Relaxed structures: amorphous Ti84Pb8W8 oxide

A learned potential made each cell by melting and quenching, and DFT then relaxed it at 0 K.

A cell of the glass, with its volume free (O68Pb3Ti28W3), relaxed in r2SCAN+rVV10:
102
Lattice="10.8416 0 0 0 10.8416 0 0 0 10.8416" pbc="T T T"
Ti 0.256 4.082 0.068
Ti 7.887 5.697 0.23
O 4.421 8.884 0.164
O 7.721 0.527 0.322
O 1.841 2.942 0.745
O 8.743 7.199 0.715
O 2.353 10.777 0.94
O 4.036 2.072 0.988
Ti 3.439 4.17 1.094
O 3.526 6.114 1.129
Ti 5.681 7.796 1.192
O 2.078 8 1.307
O 6.883 9.069 1.337
O 8.195 4.415 1.463
Ti 3.333 9.392 1.509
O 10.53 3.748 1.843
O 6.48 6.226 1.871
Ti 9.944 7.726 1.958
Ti 7.301 10.721 2.084
O 10.815 9.29 2.154
O 6.332 1.423 2.33
O 0.289 6.432 2.34
O 4.785 4.003 2.393
O 0.592 1.222 2.58
O 2.204 4.648 2.62
Ti 2.118 6.479 2.553
O 4.454 8.181 2.577
Ti 4.541 1.644 2.697
Ti 1.161 2.912 2.849
O 4.067 10.752 2.829
Ti 9.09 4.025 3.134
O 8.839 10.752 3.057
Ti 5.844 5.315 3.317
Ti 0.006 10.595 3.375
O 8.896 7.697 3.495
O 2.907 2.414 3.668
O 8.648 2.444 3.844
O 6.63 9.948 3.819
O 7.19 4.35 3.926
O 0.158 3.299 4.275
O 2.364 6.992 4.323
O 5.958 6.945 4.43
O 1.47 10.034 4.483
O 5.351 2.283 4.638
O 9.529 5.232 4.615
Pb 4.602 9.307 4.607
O 4.715 4.926 4.93
Ti 8.11 10.263 4.851
Ti 3.892 3.321 4.979
Ti 7.258 2.563 5.054
Ti 9.145 7.001 5.106
O 10.014 10.408 5.151
O 0.005 7.612 5.585
O 7.5 0.865 5.7
O 1.369 4.995 5.889
O 8.236 8.701 5.944
Ti 10.661 4.071 5.971
Ti 0.603 9.525 5.986
Ti 5.665 6.364 6.089
W 2.019 6.766 6.16
O 7.672 6.277 6.32
O 7.849 3.473 6.528
O 3.686 6.442 6.607
O 2.148 8.539 6.639
O 3.417 3.044 6.664
O 3.949 0.32 6.901
O 0.085 2.574 6.889
O 5.855 7.9 7.142
O 9.791 5.157 7.432
O 5.869 5.16 7.628
Ti 7.627 8.125 7.611
O 0.622 10.523 7.58
Ti 7.81 4.853 7.745
O 1.101 6.465 7.923
W 3.876 1.723 7.964
O 10.023 8.307 8.055
O 5.512 2.303 8.347
Ti 0.122 1.561 8.445
O 9.25 0.917 8.624
Pb 4.25 9.225 8.622
O 8.306 6.703 8.732
O 7.303 9.505 8.708
O 2.228 2.197 8.799
W 10.306 6.616 8.789
O 3.751 6.671 9.276
Ti 0.505 9.528 9.292
Ti 5.197 5.58 9.355
O 7.321 4.489 9.549
O 2.152 8.768 9.508
O 3.928 0.633 9.609
O 10.66 2.878 9.712
Ti 8.459 10.561 9.721
O 0.889 0.421 9.896
O 9.804 5.327 10.176
O 0.314 7.458 10.202
O 4.486 4.23 10.337
O 6.191 6.725 10.38
O 9.795 9.611 10.355
O 1.639 5.277 10.546
Ti 2.341 7.007 10.458
Ti 2.471 1.299 10.635
Pb 6.306 2.506 10.665

A cell of the glass, with its volume free (O67Pb3Ti29W2), relaxed in r2SCAN+rVV10:
101
Lattice="10.654 0 0 0 10.654 0 0 0 10.654" pbc="T T T"
O 7.092 10.079 0.092
O 5.658 1.578 0.154
Ti 7.41 1.397 0.41
O 10.643 1.578 0.412
O 1.451 10.021 0.387
Ti 4.014 2.282 0.468
O 10.036 4.333 0.496
O 8.544 6.269 0.503
O 2.256 3.644 0.704
Ti 2.215 7.242 0.726
O 9.417 9.068 0.72
O 3.412 5.846 0.829
O 3.946 10.142 0.805
O 0.334 7.018 0.986
Ti 0.545 3.127 1.152
Ti 10.382 10.596 1.166
O 5.304 7.87 1.334
O 7.75 2.898 1.624
Ti 8.303 4.789 1.58
O 8.648 0.624 1.931
O 2.829 1.471 1.904
Ti 9.435 7.605 1.944
O 4.616 3.394 2.004
O 6.654 5.486 2.025
W 2.615 10.314 2.126
O 2.451 8.344 2.196
Ti 3.43 4.817 2.419
O 7.645 7.947 2.455
O 0.786 -0.001 2.708
O 5.781 1.034 2.831
O 9.389 5.622 2.83
W 6.081 7.105 2.816
O 1.733 5.363 2.921
O 0.273 3.169 2.961
Ti 7.775 1.558 3.269
O 4.391 6.101 3.258
O 10.09 8.406 3.402
Ti 5.066 2.532 3.708
O 3.444 10.217 3.728
Ti 0.222 4.961 3.861
O 5.357 8.516 3.935
O 3.436 3.557 4.168
O 6.689 3.098 4.253
Ti 5.412 10.375 4.339
O 7.301 0.057 4.403
O 6.894 6.382 4.438
O 8.974 2.152 4.47
Pb 0.558 1.582 4.723
Pb 2.997 7.63 4.669
O 0.468 6.525 4.816
O 4.755 1.338 5.108
Ti 10.123 8.025 5.225
O 9.089 4.799 5.301
O 0.996 4.1 5.506
O 8.26 8.457 5.48
Ti 8.014 3.336 5.795
Ti 2.92 3.891 5.856
O 3.742 5.678 5.866
Ti 7.672 6.315 6.001
O 0.637 9.118 6.064
O 5.705 9.866 6.215
Ti 7.764 10.051 6.153
O 2.529 2.167 6.486
O 9.431 0.116 6.569
O 6.892 4.66 6.64
O 9.427 6.789 6.647
O 7.403 1.64 6.767
Ti 10.522 5.241 6.824
O 4.512 3.663 6.96
O 6.183 7.004 6.999
O 9.393 3.113 7.075
Ti 4.996 5.421 7.124
O 1.413 6.27 7.152
O 3.742 8.138 7.279
Pb 5.172 1.471 7.472
Ti 0.42 10.043 7.7
Ti 5.505 8.661 7.752
Ti 8.977 1.542 7.906
O 7.392 9.554 7.931
O 2.25 10.649 7.876
O 0.273 1.398 8.06
Ti 1.973 1.956 8.217
Ti 2.417 7.241 8.269
O 10.071 5.065 8.539
O 1.963 3.751 8.563
O 3.903 5.861 8.592
O 1.243 8.708 8.716
O 4.676 9.911 9.013
O 9.62 10.237 9.015
O 9.33 7.542 9.195
O 6.263 8.004 9.443
O 8.115 1.882 9.507
Ti 8.371 9.002 9.54
Ti 2.741 9.973 9.59
O 2.946 1.335 9.774
Ti 2.95 4.699 9.8
O 1.544 6.167 9.759
O 4.392 3.614 9.929
Ti 10.145 6.092 10.044
O 3.204 8.13 10.068
Ti 5.497 9.145 10.628

A cell of the glass, with its volume free (O67Pb2Ti28W3), relaxed in r2SCAN+rVV10:
100
Lattice="10.5012 0 0 0 10.5012 0 0 0 10.5012" pbc="T T T"
W 6.893 0.744 0.061
O 6.887 9.334 0.129
O 0.754 3.125 0.272
O 1.58 8.573 0.266
O 4.105 5.708 0.498
O 5.125 0.761 0.56
O 2.538 1.103 0.572
O 9.724 5.114 0.871
Ti 0.16 6.867 1.02
Ti 3.664 7.676 1.03
O 5.496 7.555 1.317
Ti 1.749 10.026 1.326
O 7.465 1.819 1.387
Ti 5.868 5.599 1.398
O 9.435 8.204 1.377
O 7.601 6.417 1.504
O 2.006 6.584 1.467
O 0.115 0.377 1.567
Ti 7.357 8.309 1.619
O 3.583 9.439 1.805
Ti 4.172 1.23 2.056
O 6.997 4.215 2.093
O 4.236 3.015 2.265
Ti 8.684 5.05 2.492
O 7.95 9.772 2.623
Pb 0.679 2.474 2.672
O 10.475 6.145 2.82
Ti 9.785 9.766 2.838
O 1.22 9.012 2.91
O 5.095 5.649 3.102
O 2.744 0.686 3.21
O 5.654 1.05 3.232
Ti 7.1 2.613 3.171
O 8.947 3.327 3.168
Ti 1.769 6.167 3.29
O 3.374 7.486 3.403
O 2.439 4.563 3.482
O 6.662 7.799 3.523
Ti 2.98 9.427 3.815
Ti 4.263 3.969 3.89
O 10.023 0.602 4.104
O 8.284 5.787 4.247
O 9.637 8.419 4.34
O 6.05 3.533 4.368
Ti 4.999 7.204 4.359
O 4.758 9.292 4.461
O 7.636 1.435 4.7
Ti 6.139 0.142 4.846
Ti 7.882 7.844 4.927
O 1.581 6.915 5.016
O 3.68 2.696 5.159
O 0.15 4.744 5.157
O 4.261 5.45 5.361
O 2.01 9.596 5.441
Ti 9.217 1.317 5.639
Ti 0.514 8.363 5.596
O 7.354 9.438 5.565
Ti 8.963 5.129 5.8
O 6.386 6.923 5.79
O 0.86 1.838 6.089
O 9.223 3.102 6.089
O 5.373 0.844 6.308
O 9.143 7.023 6.339
O 3.942 7.603 6.287
O 2.245 4.39 6.547
Ti 2.692 6.346 6.515
W 0.65 3.598 6.61
Ti 5.712 5.355 6.618
O 10.454 9.807 6.678
Ti 4.306 2.275 6.752
O 7.417 4.68 6.952
Ti 1.734 0.176 7.161
O 1.088 7.334 7.248
O 8.649 0.828 7.354
O 4.935 3.828 7.549
O 10.064 5.044 7.612
O 2.947 1.51 7.746
Pb 5.34 8.54 8.038
O 2.561 9.324 8.041
O 5.581 6.152 8.242
Ti 9.662 7.087 8.221
O 8.355 8.708 8.191
O 0.761 3.177 8.424
O 2.929 6.135 8.415
W 9.453 10.143 8.502
O 0.712 0.604 8.718
Ti 7.39 4.734 8.903
O 6.603 1.515 9.041
Ti 1.972 7.868 8.984
O 0.057 8.601 8.995
O 8.32 6.244 9.183
O 8.652 3.575 9.437
Ti 4.232 4.953 9.355
O 3.257 3.444 9.632
O 0.464 6.304 9.649
Ti 1.952 2.202 9.69
Ti 10.26 4.367 9.681
O 3.786 8.051 9.781
O 8.817 0.336 10.019
O 6.041 4.548 10.141

A cell of the glass, with its volume free (O68Pb3Ti28W3), relaxed in r2SCAN+rVV10:
102
Lattice="10.5753 0 0 0 10.5753 0 0 0 10.5753" pbc="T T T"
O 9.489 8.489 0.099
Ti 7.715 0.827 0.2
O 3.851 2.513 0.233
Ti 2.145 2.941 0.277
O 4.288 6.164 0.331
Ti 5.96 5.537 0.428
Ti 2.51 5.954 0.493
O 6.299 1.871 0.643
O 1.494 9.734 0.765
Ti 7.41 8.287 0.916
O 8.363 2.921 1.204
Ti 0.415 7.8 1.197
O 9.37 0.434 1.336
O 3.985 10.517 1.281
Ti 10.111 2.122 1.407
O 5.728 8.422 1.425
O 7.516 6.289 1.519
O 1.425 1.719 1.649
O 2.131 4.38 1.569
Ti 9.048 4.86 1.578
O 7.238 10.302 1.737
O 5.797 4.261 1.783
O 10.121 6.292 1.866
O 2.122 7.112 1.871
Ti 6.705 2.86 2.368
Ti 5.386 10.004 2.443
O 10.339 3.607 2.583
Ti 1.146 10.538 2.604
O 8.33 8.337 2.67
O 0.416 8.874 2.8
O 5.621 1.348 2.961
O 8.073 4.685 3.159
Ti 8.604 10.265 3.235
Ti 1.475 3.896 3.332
Ti 7.846 6.624 3.419
O 10.29 0.784 3.479
O 3.226 2.998 3.602
O 4.466 9.06 3.697
O 8.074 1.643 3.775
O 3.833 5.564 3.782
O 2.395 0.141 3.873
O 6.237 6.99 4.006
Pb 2.467 7.609 4.096
O 6.701 10.029 4.161
O 5.979 3.362 4.256
O 1.111 5.366 4.281
O 1.07 2.491 4.605
W 4.345 4.173 4.709
Ti 6.241 1.206 4.808
Ti 9.791 2.133 4.914
O 9.109 9.561 4.916
Ti 2.757 1.568 4.99
O 8.861 6.507 5.025
Ti 5.719 8.472 5.056
O 4.531 1.515 5.346
O 9.727 3.834 5.421
Ti 0.099 5.662 5.885
O 3.085 3.614 5.979
Pb 7.544 4.43 6.016
O 0.217 7.505 6.044
Ti 8.948 8.197 6.05
O 5.187 5.138 6.058
O 4.399 7.699 6.092
O 7.363 1.917 6.177
O 7.116 8.02 6.155
O 2.18 0.805 6.631
O 9.973 1.286 6.601
O 5.628 10.235 6.551
O 1.565 5.458 6.953
Ti 5.215 6.588 7.357
O 7.976 10.094 7.623
Ti 8.309 1.431 7.662
O 9.69 5.427 7.661
Ti 0.966 1.104 7.824
Ti 2.773 4.242 7.842
O 6.96 5.904 7.794
Pb 1.806 7.706 7.905
O 0.98 3.025 7.954
O 9.075 7.917 8.065
O 4.137 3.047 8.244
O 3.816 5.86 8.163
O 8.709 3.146 8.26
O 0.39 9.878 8.342
W 6.031 10.011 8.276
O 5.515 8.325 8.401
O 6.717 1.392 8.807
Ti 10.118 4.012 8.846
Ti 8.334 6.386 8.854
Ti 9.343 9.512 9.105
O 4.624 0.269 9.213
O 9.181 0.845 9.418
O 2.029 1.122 9.53
Ti 5.268 2.563 9.574
O 3.194 8.768 9.614
O 2.175 4.473 9.677
O 6.055 4.215 9.773
O 7.275 9.687 9.948
O 7.037 7.024 10.014
O 9.11 5.145 10.14
O 1.197 6.972 10.167
W 2.984 10.308 10.371
O 0.113 3.008 10.475

A cell of the glass, with its volume free (O67Pb2Ti28W3), relaxed in r2SCAN+rVV10:
100
Lattice="10.8257 0 0 0 10.8257 0 0 0 10.8257" pbc="T T T"
O 8.318 4.794 0.08
O 5.389 10.06 0.159
O 8.453 10.296 0.362
O 0.989 5.77 0.738
Ti 8.758 1.261 0.778
O 3.626 6.372 0.937
Ti 1.307 0.357 1.025
O 3.241 3.95 1.29
Ti 5.411 6.873 1.303
O 10.336 3.638 1.391
O 6.148 5.048 1.504
O 9.768 8.239 1.466
O 2.622 10.14 1.451
O 4.268 1.405 1.569
Ti 4.517 10.325 1.686
W 7.805 4.464 1.782
W 2.315 5.538 1.844
O 7.021 7.751 1.767
O 7.863 2.673 1.861
O 10.179 0.657 2.009
O 1.688 1.833 2.176
O 4.543 8.403 2.161
O 8.993 5.819 2.439
Ti 3.467 2.639 2.529
Ti 8.49 7.893 2.65
O 5.985 10.69 2.822
Ti 0.279 2.973 2.852
O 2.212 6.897 3.094
O 1.61 4.242 3.154
O 4.885 3.509 3.461
O 5.016 6.263 3.541
O 8.444 9.652 3.55
O 0.458 9.234 3.717
O 7.404 4.462 3.833
Ti 10.087 10.579 3.752
Ti 4.341 7.908 3.923
O 3.561 10.11 3.933
O 9.727 3.681 4.059
O 0.053 1.443 4.242
O 7.894 1.353 4.331
Ti 6.874 10.642 4.312
Ti 9.261 5.491 4.443
O 8.152 7.096 4.407
O 3.191 2.031 4.546
Ti 5.603 4.679 4.532
O 0.004 6.364 4.644
Ti 1.18 7.757 4.56
O 5.843 8.629 4.729
Ti 8.202 2.953 5.116
O 3.017 7.785 5.239
W 3.443 0.385 5.328
O 5.43 0.461 5.524
O 3.997 4.641 5.72
O 9.945 10.506 5.741
Ti 7.095 7.682 5.836
O 1.743 0.148 5.916
O 6.584 3.458 5.95
Ti 0.207 1.454 6.1
O 8.728 4.91 6.125
O 6.17 6.096 6.066
O 1.172 3.009 6.226
O 7.377 9.851 6.168
Ti 2.946 3.177 6.405
O 0.906 8.18 6.372
O 9.31 2.255 6.486
O 3.893 9.746 6.651
O 8.736 7.961 6.798
O 3.609 1.635 7.071
Ti 2.565 8.432 7.104
Ti 5.689 10.056 7.055
Ti 9.11 9.724 7.151
Ti 4.228 5.491 7.414
Ti 7.246 4.609 7.456
O 6.01 8.211 7.589
Pb 10.335 6.311 7.74
O 3.224 6.932 7.855
O 0.047 1.006 7.976
O 3.201 4.095 8.008
O 8.252 0.265 8.338
O 7.832 3.211 8.417
O 5.697 5.184 8.411
O 8.045 6.038 8.388
Ti 9.087 1.877 8.467
O 2.144 9.497 8.543
O 5.624 0.121 8.561
O 10.21 9.289 8.622
Ti 6.79 7.24 8.978
Ti 0.836 10.534 9.107
O 10.559 4.328 9.233
Pb 4.013 1.854 9.444
O 7.798 8.607 9.616
Ti 6.919 10.568 10.048
O 10.012 6.917 10.06
O 1.877 0.958 10.178
O 9.738 1.76 10.221
O 5.694 7.051 10.394
Ti 9.602 8.682 10.5
O 7.08 1.401 10.595
Ti 10.198 5.07 10.702
O 0.282 9.909 10.801

A cell of the glass, with its volume free (O65Pb3Ti28W2), relaxed in r2SCAN+rVV10:
98
Lattice="10.4843 0 0 0 10.4843 0 0 0 10.4843" pbc="T T T"
O 2.009 9.366 0.045
O 6.213 4.278 0.181
O 9.85 0.761 0.345
O 8.27 9.108 0.338
Ti 2.065 7.472 0.385
O 3.844 7.188 0.478
O 8.903 3.048 0.63
O 2.89 2.014 0.707
W 2.01 3.846 0.689
Ti 5.244 5.958 0.813
O 1.51 5.647 0.892
Ti 10.196 9.454 1.055
Ti 7.052 3.018 1.168
O 6.558 7.092 1.251
O 3.674 0.055 1.914
O 0.569 3.405 1.908
O 1.022 8.042 1.912
Ti 9.826 1.843 1.999
Ti 7.367 8.603 1.974
O 9.414 6.144 2.073
O 0.615 0.313 2.364
O 5.586 2.5 2.371
Ti 3.808 1.819 2.522
O 2.999 3.618 2.455
O 4.886 5.401 2.517
O 8.069 1.623 2.583
O 7.422 4.321 2.586
O 9.103 9.337 2.561
O 6.159 9.792 2.554
Ti 0.406 6.672 2.97
O 3.902 7.722 3.065
Ti 4.355 9.393 3.434
O 1.822 5.576 3.539
Ti 8.141 5.836 3.537
O 7.771 7.666 3.602
Ti 1.492 3.457 3.717
Ti 6.673 1.155 3.817
O 0.026 2.164 3.859
Ti 5.864 4.161 3.879
O 2.515 1.852 3.955
Ti 3.581 6.036 3.965
O 4.786 0.894 4.056
Ti 1.058 0.539 4.161
O 0.241 7.947 4.287
O 2.502 9.715 4.383
O 9.598 5.645 4.616
Ti 9.011 9.031 4.631
O 4.224 4.473 4.739
O 6.712 5.468 4.697
O 6.556 2.658 4.932
O 7.542 10.402 4.879
O 5.311 8.978 4.976
O 10.346 10.169 5.241
O 1.389 3.824 5.439
O 3.17 7.124 5.442
Ti 1.804 8.279 5.453
O 9.128 3.053 5.981
Pb 3.891 1.87 6.112
O 8.319 8.348 6.096
Ti 6.518 9.26 6.237
O 1.448 1.375 6.279
O 0.792 7.048 6.512
Ti 9.81 5.86 6.561
Ti 0.278 2.989 6.686
O 8.036 5.343 6.907
Ti 7.65 3.304 7.043
O 5.969 7.549 6.992
O 5.398 0.092 7.088
O 1.916 9.155 7.141
O 5.947 4.203 7.463
O 0.152 4.617 7.541
O 3.187 3.982 7.749
Ti 0.986 0.379 7.775
O 7.502 1.64 7.811
Ti 6.623 6.134 7.839
O 9.568 7.007 8.113
O 10.231 1.742 8.155
Ti 0.685 7.95 8.195
Pb 4.07 8.137 8.348
O 10.127 9.562 8.302
O 7.263 9.577 8.399
O 8.429 3.637 8.739
Ti 6.126 0.553 8.797
O 2.352 0.813 8.825
W 4.556 4.007 8.792
O 4.934 2.245 8.902
O 5.072 5.915 9
O 2.011 7.022 9.046
Ti 8.561 8.461 9.109
O 7.481 6.926 9.235
Ti 8.76 1.962 9.445
O 1.054 3.419 9.796
O 4.781 10.18 9.802
Pb 9.513 5.366 10.153
O 10.337 7.993 10.206
O 7.092 1.497 10.3
O 3.677 4.438 10.443
Ti 3.156 0.277 10.451
